Relaxed crystal structures

Ba2SiO4 (P21/m), relaxed in PBE:
{"group": "P2_1/m", "cell": {"a": 5.896, "b": 5.763, "c": 7.858, "beta": 102.71}, "sites": [["Ba", "2e", 0.2205, 0.75, 0.522], ["Ba", "2e", 0.2566, 0.75, 0.0306], ["Si", "2e", 0.2273, 0.25, 0.2797], ["O", "2e", 0.3339, 0.25, 0.4921], ["O", "2e", 0.4361, 0.25, 0.1692], ["O", "4f", 0.0565, 0.0211, 0.2291]]}

Ba2SiO4 (Cmc21), relaxed in PBE:
{"group": "Cmc2_1", "cell": {"a": 5.744, "b": 10.288, "c": 8.412}, "sites": [["Ba", "4a", 0, 0.0125, 0], ["Ba", "4a", 0, 0.3384, 0.7504], ["Si", "4a", 0, 0.3334, 0.2869], ["O", "4a", 0, 0.3973, 0.4678], ["O", "4a", 0, 0.1716, 0.286], ["O", "8b", 0.2421, 0.3831, 0.202]]}
